Relaxed point defects in Sc4Ti3O12 (P-1)

Each is one defect in a periodic cell, named by the atoms that it adds and removes. Nearby atoms may have rearranged, and its site needn't be the most stable one. Unless it was free, the lattice is the bulk crystal's, which may come from another functional.

One interstitial S atom (O72SSc24Ti18, charge +1, atomic moments summing to 0.7 μB), loosely relaxed in HSE06:
115
Lattice="-6.7782 5.9592 0.0041 2.0635 2.3212 -11.6603 -10.8442 -5.9591 0.0344" pbc="T T T"
O -4.503 3.262 -11.265
O -7.579 -1.012 -11.195
O -2.373 4.588 -11.214
O -8.367 4.724 -11.166
O -10.43 3.358 -11.068
Sc -5.451 -1.622 -10.966
Sc -0.583 3.653 -10.987
Sc -6.43 3.983 -11.016
O -9.469 -2.822 -10.898
Ti -4.506 1.315 -10.638
O -12.203 1.359 -10.632
O -0.589 1.515 -10.535
O -6.414 1.689 -10.464
Ti -5.389 7.078 -10.496
Ti -10.347 1.307 -10.325
O -10.144 -0.451 -9.835
O -4.294 -0.378 -9.754
O -5.18 5.379 -9.757
Sc -8.311 -1.761 -9.468
Sc -3.387 4.172 -9.51
Sc -9.271 4.263 -9.433
O -3.232 2.046 -9.313
O -6.171 -2.278 -9.124
O -14.949 1.949 -9.143
O -9.095 2.125 -9.138
O -1.2 3.612 -9.004
O -7.093 3.704 -9.001
Ti -13.12 1.793 -8.627
Ti -1.4 1.753 -8.6
Ti -7.196 1.849 -8.544
O -11.318 1.369 -8.256
O -13.415 -0.188 -8.25
O -7.56 -0.158 -8.201
O 0.376 1.317 -8.201
O -8.509 5.785 -8.148
Sc -11.145 -0.718 -8
O -5.508 1.385 -8.026
Sc -5.27 -0.676 -7.913
Sc -6.174 5.231 -7.928
O -9.359 -1.895 -7.685
O -4.359 4.042 -7.671
O -10.312 4.094 -7.62
Sc -9.023 -3.775 -6.976
O -13.658 2.143 -6.898
Sc -9.932 2.223 -6.939
O -7.833 2.145 -6.802
O -1.99 2.087 -6.842
Sc -4.09 2.21 -6.829
Ti -14.092 -0.749 -6.507
Ti -8.253 -0.718 -6.485
O -9.881 0.19 -6.355
Ti -9.162 5.251 -6.387
O -12.135 -1.278 -6.288
O -4.874 6.143 -6.346
O -6.254 -1.247 -6.231
O -4.005 0.191 -6.227
O -7.138 4.673 -6.212
O -10.564 -3.807 -5.355
O -8.328 -2.349 -5.446
O -11.491 2.185 -5.384
O -9.251 3.624 -5.372
O -3.38 3.667 -5.404
O -5.629 2.2 -5.287
Ti -12.2 -2.905 -5.185
Ti -6.324 -2.865 -5.222
Ti -7.265 3.081 -5.117
Sc -11.364 0.139 -4.813
O -13.474 0.24 -4.85
O -7.666 0.214 -4.798
Sc -6.38 6.091 -4.798
Sc -5.551 0.159 -4.679
O -1.733 0.164 -4.722
O -11.119 -1.698 -4.025
O -5.254 -1.713 -3.958
O -6.184 4.285 -3.887
Sc -9.307 -2.917 -3.723
Sc -10.286 3.038 -3.682
Sc -4.36 3.087 -3.68
O -9.962 1.003 -3.641
O -7.017 -3.44 -3.5
O -15.822 0.954 -3.536
O -4.106 1.037 -3.543
O -2.035 2.519 -3.546
O -7.914 2.493 -3.38
Ti -14.019 0.577 -3.169
Ti -8.304 0.526 -3.105
Ti -2.434 0.491 -3.024
O -8.426 -1.311 -2.626
O -9.36 4.583 -2.617
O -14.237 -1.347 -2.472
O -12.225 0.332 -2.428
O -6.405 0.275 -2.408
Sc -12.19 -1.819 -2.211
Sc -6.35 -1.872 -2.142
O -0.729 0.387 -2.08
Sc -7.233 4.038 -2.05
O -10.345 -2.885 -1.921
O -5.407 2.742 -1.869
O -11.348 2.779 -1.826
O -14.573 1.259 -1.257
O -3.445 0.507 -1.113
O -9.382 0.64 -1.063
S -15.845 0.367 -1.046
Ti -5.257 1.006 -1.046
Ti -11.223 1.12 -0.882
Ti -11.072 -4.181 -0.833
O -12.71 -3.291 -0.781
Sc -3.382 -1.741 -0.632
Sc -9.306 -1.51 -0.6
Sc -15.133 -1.971 -0.55
O -8.283 3.421 -0.454
O -7.366 -2.217 -0.384
O -5.299 -0.982 -0.407
O -11.36 -0.961 -0.29
O -6.195 4.616 -0.142

One interstitial S atom (O72SSc24Ti18), loosely relaxed in HSE06:
115
Lattice="-6.7782 5.9592 0.0041 2.0635 2.3212 -11.6603 -10.8442 -5.9591 0.0344" pbc="T T T"
O -9.434 -2.698 -11.211
O -7.402 -1.233 -11.204
O -10.338 3.274 -11.223
O -4.459 3.255 -11.199
O -8.326 4.772 -11.198
O -2.434 4.759 -11.193
Sc -0.49 4.014 -11.052
Sc -12.232 4.005 -11.023
Sc -6.335 4.087 -11.041
Ti -4.422 1.164 -10.656
Ti -10.339 1.179 -10.64
O -6.35 1.531 -10.562
Ti -5.368 7.162 -10.628
O -12.219 1.577 -10.533
O -0.475 1.568 -10.537
O -10.165 -0.496 -9.786
O -4.263 -0.501 -9.773
O -5.146 5.481 -9.789
Sc -8.356 -1.798 -9.53
Sc -9.239 4.16 -9.49
Sc -3.373 4.159 -9.511
O -9.092 1.993 -9.372
O -14.986 1.989 -9.275
O -3.23 1.968 -9.317
O -6.183 -2.313 -9.056
O -1.221 3.621 -9.075
O -7.045 3.662 -9.148
Ti -7.199 1.731 -8.828
Ti -13.108 1.779 -8.6
Ti -1.387 1.76 -8.62
O -7.639 -0.193 -8.304
O -13.441 -0.208 -8.21
O -8.509 5.728 -8.224
O -5.556 1.321 -8.082
O 0.323 1.286 -8.103
O -11.386 1.354 -8.095
Sc -11.221 -0.727 -7.963
Sc -6.201 5.201 -7.961
Sc -5.298 -0.739 -7.943
O -9.398 -2.003 -7.732
O -4.402 4.034 -7.683
O -10.291 4.008 -7.644
O -7.803 2.405 -7.094
Sc -9.068 -3.852 -6.918
O -13.723 2.079 -6.869
O -2.028 2.087 -6.879
Sc -9.978 2.153 -6.86
Sc -4.131 2.193 -6.889
Ti -8.358 -0.907 -6.551
Ti -9.185 5.233 -6.46
Ti -14.137 -0.74 -6.438
O -10.054 -0.009 -6.351
O -6.337 -1.346 -6.261
O -4.063 0.151 -6.292
O -4.915 6.106 -6.286
O -12.195 -1.326 -6.234
O -7.177 4.8 -6.198
S -7.781 1.163 -5.827
O -8.393 -2.488 -5.427
O -3.376 3.637 -5.395
O -9.232 3.656 -5.37
O -10.656 -3.794 -5.342
O -11.509 2.16 -5.337
O -5.518 2.321 -5.276
Ti -6.386 -2.921 -5.166
Ti -1.435 3.052 -5.192
Ti -7.21 3.222 -5.07
Sc -5.6 0.158 -4.769
O -1.848 0.229 -4.758
Sc -11.44 0.118 -4.739
O -13.543 0.223 -4.749
Sc -6.503 6.166 -4.707
O -7.766 -0.103 -4.534
O -5.28 -1.697 -3.985
O -11.17 -1.724 -3.945
O -6.17 4.317 -3.892
Sc -9.372 -2.89 -3.667
Sc -10.269 3.049 -3.686
Sc -4.349 3.036 -3.666
O -15.891 1.026 -3.526
O -10.015 0.99 -3.548
O -4.186 0.955 -3.535
O -7.058 -3.419 -3.403
O -2.131 2.517 -3.418
O -7.934 2.508 -3.325
Ti -2.466 0.533 -3.027
Ti -14.181 0.551 -3.009
Ti -8.368 0.573 -2.814
O -14.349 -1.311 -2.555
O -9.388 4.624 -2.57
O -8.527 -1.355 -2.48
O -0.583 0.323 -2.355
O -12.34 0.341 -2.31
O -6.48 0.318 -2.253
Sc -6.33 -1.85 -2.138
Sc -12.199 -1.85 -2.117
Sc -7.217 4.11 -2.096
O -11.306 2.811 -1.856
O -10.426 -3.172 -1.839
O -5.406 2.807 -1.843
O -15.097 0.739 -1.092
O -3.353 0.737 -1.097
O -9.223 0.777 -1.069
Ti -10.205 -4.854 -0.998
Ti -11.146 1.146 -0.975
Ti -5.232 1.136 -0.988
Sc -9.237 -1.78 -0.59
Sc -15.082 -1.699 -0.578
Sc -3.339 -1.699 -0.605
O -7.245 -2.463 -0.43
O -13.14 -2.446 -0.435
O -5.231 -0.965 -0.404
O -11.112 -0.947 -0.427
O -8.169 3.542 -0.423
O -6.14 5.008 -0.416

One interstitial S atom (O72SSc24Ti18, charge -1, atomic moments summing to 0.8 μB), relaxed in HSE06:
115
Lattice="-6.7782 5.9592 0.0041 2.0635 2.3212 -11.6603 -10.8442 -5.9591 0.0344" pbc="T T T"
O -10.203 3.116 -11.439
O -4.407 3.39 -11.254
O -9.45 -2.664 -11.219
O -7.275 -1.507 -11.207
O -2.391 4.825 -11.193
O -8.278 4.91 -11.106
Ti -10.063 1.056 -10.99
Sc -12.115 3.846 -11.004
Sc -0.524 3.964 -10.994
Sc -6.365 4.093 -11.008
Ti -4.384 1.201 -10.655
O -6.157 1.717 -10.57
Ti -5.385 7.232 -10.637
O -12.288 1.614 -10.475
O -0.507 1.69 -10.532
O -8.268 0.623 -10.347
O -10.367 -0.561 -9.801
O -4.24 -0.498 -9.753
O -5.217 5.523 -9.766
Sc -8.46 -1.456 -9.537
Sc -3.392 4.241 -9.519
Sc -9.234 4.432 -9.443
O -3.247 2.007 -9.333
O -15.013 2.068 -9.245
O -7.189 3.577 -9.061
O -6.087 -2.265 -8.989
S -9.772 2.051 -8.959
O -1.297 3.677 -8.997
Ti -7.243 1.66 -8.811
Ti -13.179 1.879 -8.727
Ti -1.391 1.838 -8.6
O -13.48 -0.137 -8.179
O -8.483 5.832 -8.168
O -7.574 -0.184 -8.056
O -5.603 1.348 -8.088
O 0.313 1.376 -8.115
Sc -11.219 -0.664 -7.913
Sc -5.287 -0.708 -7.865
O -11.496 1.439 -7.862
Sc -6.229 5.256 -7.946
O -9.424 -1.833 -7.671
O -4.447 4.056 -7.716
O -10.289 4.165 -7.479
Sc -9.079 -3.706 -6.942
O -2.069 2.113 -6.858
Sc -4.193 2.231 -6.869
O -13.782 2.189 -6.828
O -7.923 2.119 -6.733
Sc -10.018 2.269 -6.581
Ti -14.179 -0.701 -6.452
Ti -8.327 -0.673 -6.362
Ti -2.435 -0.656 -6.394
O -4.981 6.145 -6.355
O -12.192 -1.288 -6.215
O -6.293 -1.269 -6.157
O -9.961 0.194 -6.168
O -4.076 0.251 -6.229
O -7.226 4.681 -6.244
O -10.656 -3.798 -5.371
O -8.44 -2.315 -5.373
O -3.458 3.638 -5.421
O -5.681 2.174 -5.305
O -9.317 3.711 -5.25
Ti -6.468 -2.897 -5.182
O -11.578 2.174 -5.182
Ti -7.35 3.041 -5.205
Ti -1.427 3.036 -5.241
O -13.638 0.219 -4.814
Sc -6.504 6.094 -4.768
O -7.743 0.185 -4.688
Sc -5.626 0.152 -4.652
O -1.824 0.221 -4.735
Sc -11.536 0.147 -4.64
O -11.129 -1.73 -3.979
O -6.203 4.273 -3.953
O -5.332 -1.692 -3.89
Sc -4.462 3.063 -3.714
Sc -9.375 -2.907 -3.633
Sc -10.353 3.089 -3.587
O -15.965 0.987 -3.535
O -4.181 1.013 -3.499
O -2.09 2.495 -3.495
O -7.158 -3.434 -3.417
O -7.995 2.504 -3.407
O -10.123 0.999 -3.348
Ti -14.255 0.523 -3.023
Ti -2.46 0.546 -2.984
Ti -8.327 0.548 -2.915
O -14.366 -1.368 -2.612
O -8.506 -1.321 -2.477
O -12.39 0.333 -2.54
O -9.432 4.637 -2.543
Sc -12.241 -1.877 -2.28
O -6.479 0.349 -2.331
O -0.626 0.284 -2.31
Sc -7.253 4.099 -2.156
Sc -6.389 -1.861 -2.107
O -10.367 -3.248 -1.803
O -11.366 2.831 -1.798
O -5.455 2.85 -1.844
Ti -11.042 1.069 -1.246
O -15.006 0.63 -1.148
O -3.348 0.785 -1.105
O -9.139 0.938 -1.092
Ti -10.166 -4.915 -0.97
Ti -5.237 1.184 -1.018
O -11.008 -0.929 -0.906
Sc -15.067 -1.656 -0.572
Sc -3.349 -1.664 -0.565
O -13.083 -2.416 -0.503
O -5.258 -0.907 -0.453
O -7.237 -2.526 -0.391
Sc -9.219 -1.907 -0.445
O -8.161 3.631 -0.402
O -6.119 5.029 -0.385

One interstitial S atom (O72SSc24Ti18, charge -2), loosely relaxed in HSE06:
115
Lattice="-6.7782 5.9592 0.0041 2.0635 2.3212 -11.6603 -10.8442 -5.9591 0.0344" pbc="T T T"
O -10.193 3.114 -11.459
O -4.411 3.4 -11.254
O -9.455 -2.643 -11.248
O -7.243 -1.589 -11.224
O -2.387 4.833 -11.185
O -8.271 4.956 -11.103
Ti -9.986 1.058 -10.955
Sc -12.091 3.801 -10.974
Sc -0.518 3.988 -10.982
Sc -6.347 4.161 -11.028
Ti -4.37 1.174 -10.664
O -6.163 1.688 -10.644
Ti -5.351 7.283 -10.602
O -0.492 1.715 -10.516
O -8.226 0.478 -10.419
O -12.273 1.621 -10.449
O -10.36 -0.549 -9.778
O -4.228 -0.506 -9.765
O -5.199 5.554 -9.766
Sc -8.43 -1.511 -9.53
Sc -3.406 4.242 -9.52
O -3.222 1.997 -9.371
Sc -9.197 4.437 -9.443
O -15.045 2.114 -9.24
O -7.073 3.61 -9.093
O -6.083 -2.275 -8.964
Ti -7.204 1.642 -8.979
S -9.515 2.09 -8.973
O -1.303 3.692 -8.985
Ti -13.11 1.842 -8.663
Ti -1.389 1.85 -8.6
O -13.566 -0.154 -8.192
O -8.477 5.833 -8.158
O -7.548 -0.17 -8.089
O -5.577 1.356 -8.124
O 0.302 1.38 -8.097
Sc -6.228 5.246 -7.951
Sc -5.3 -0.691 -7.872
Sc -11.215 -0.649 -7.899
O -9.413 -1.81 -7.659
O -11.643 1.353 -7.741
O -4.459 4.037 -7.709
O -10.312 4.183 -7.498
Sc -9.108 -3.682 -6.925
O -2.085 2.12 -6.858
Sc -4.222 2.221 -6.851
O -13.847 2.203 -6.782
O -7.977 2.051 -6.641
Sc -10.094 2.27 -6.646
Ti -3.36 5.249 -6.494
Ti -2.451 -0.667 -6.395
Ti -8.32 -0.619 -6.38
O -4.998 6.139 -6.344
O -12.21 -1.294 -6.218
O -6.3 -1.252 -6.158
O -9.971 0.198 -6.16
O -4.083 0.252 -6.211
O -7.239 4.655 -6.248
O -10.663 -3.797 -5.361
O -8.465 -2.263 -5.359
O -3.466 3.63 -5.409
O -5.694 2.177 -5.296
O -9.359 3.716 -5.267
Ti -6.5 -2.881 -5.187
O -11.611 2.184 -5.17
Ti -7.398 3.014 -5.218
Ti -1.446 3.038 -5.237
O -13.654 0.202 -4.811
Sc -6.51 6.081 -4.769
Sc -11.551 0.15 -4.658
O -7.74 0.185 -4.667
O -1.829 0.221 -4.737
Sc -5.632 0.159 -4.642
O -11.141 -1.725 -3.981
O -5.337 -1.679 -3.88
O -6.194 4.286 -3.932
Sc -4.482 3.071 -3.709
Sc -9.385 -2.908 -3.649
Sc -10.363 3.082 -3.599
O -15.98 0.981 -3.52
O -4.19 1.023 -3.484
O -2.081 2.49 -3.484
O -7.175 -3.437 -3.421
O -10.134 0.985 -3.355
O -8.024 2.512 -3.401
Ti -14.259 0.515 -3.025
Ti -2.464 0.55 -2.987
Ti -8.335 0.555 -2.907
O -14.356 -1.382 -2.607
O -9.446 4.645 -2.555
O -8.508 -1.324 -2.475
O -12.395 0.33 -2.541
Sc -12.236 -1.872 -2.271
O -0.636 0.275 -2.31
O -6.484 0.358 -2.319
Sc -7.26 4.099 -2.162
Sc -6.387 -1.864 -2.11
O -10.363 -3.257 -1.808
O -11.37 2.834 -1.804
O -5.463 2.853 -1.834
Ti -11.042 1.073 -1.261
O -14.979 0.598 -1.152
O -3.349 0.783 -1.092
O -9.136 0.984 -1.102
Ti -10.148 -4.94 -0.985
Ti -5.239 1.193 -1.015
O -10.972 -0.922 -0.911
Sc -15.043 -1.644 -0.555
Sc -3.334 -1.627 -0.565
O -13.063 -2.396 -0.484
Sc -9.204 -1.981 -0.494
O -5.262 -0.911 -0.455
O -7.222 -2.561 -0.403
O -8.161 3.663 -0.411
O -6.099 5.039 -0.372
